Relaxed crystal structures

LuOBr (P4/nmm), relaxed in r2SCAN:
{"group": "P4/nmm", "origin": 2, "cell": {"a": 3.755, "c": 8.646}, "sites": [["Lu", "2c", 0.25, 0.25, 0.1279], ["O", "2a", 0.75, 0.25, 0], ["Br", "2c", 0.25, 0.25, 0.6809]]}

LuOF (P4/nmm), relaxed in r2SCAN:
{"group": "P4/nmm", "origin": 2, "cell": {"a": 3.832, "c": 5.324}, "sites": [["Lu", "2c", 0.25, 0.25, 0.1929], ["O", "2a", 0.75, 0.25, 0], ["F", "2c", 0.25, 0.25, 0.5937]]}

HfOSe (P4/nmm), relaxed in r2SCAN:
{"group": "P4/nmm", "origin": 2, "cell": {"a": 3.632, "c": 6.719}, "sites": [["Hf", "2c", 0.25, 0.25, 0.1828], ["O", "2a", 0.75, 0.25, 0], ["Se", "2c", 0.25, 0.25, 0.6334]]}

TaON (P4/nmm), relaxed in r2SCAN:
{"group": "P4/nmm", "origin": 2, "cell": {"a": 3.911, "c": 4.587}, "sites": [["Ta", "2c", 0.25, 0.25, 0.1698], ["N", "2a", 0.75, 0.25, 0], ["O", "2c", 0.25, 0.25, 0.5527]]}

LuHO (P4/nmm), relaxed in r2SCAN:
{"group": "P4/nmm", "origin": 2, "cell": {"a": 3.799, "c": 5.271}, "sites": [["Lu", "2c", 0.25, 0.25, 0.1998], ["O", "2a", 0.75, 0.25, 0], ["H", "2c", 0.25, 0.25, 0.5992]]}

LuHO (P4/nmm), relaxed in r2SCAN:
{"group": "P4/nmm", "origin": 2, "cell": {"a": 3.201, "c": 5.808}, "sites": [["Lu", "2c", 0.25, 0.25, 0.2574], ["H", "2a", 0.75, 0.25, 0], ["O", "2c", 0.25, 0.25, 0.6473]]}

LuOF (P4/nmm), relaxed in r2SCAN:
{"group": "P4/nmm", "origin": 2, "cell": {"a": 3.325, "c": 5.952}, "sites": [["Lu", "2c", 0.25, 0.25, 0.2686], ["F", "2a", 0.75, 0.25, 0], ["O", "2c", 0.25, 0.25, 0.6393]]}

HfHO (P4/nmm), relaxed in r2SCAN:
{"group": "P4/nmm", "origin": 2, "cell": {"a": 3.047, "c": 5.821}, "sites": [["Hf", "2c", 0.25, 0.25, 0.2445], ["H", "2a", 0.75, 0.25, 0], ["O", "2c", 0.25, 0.25, 0.631]]}
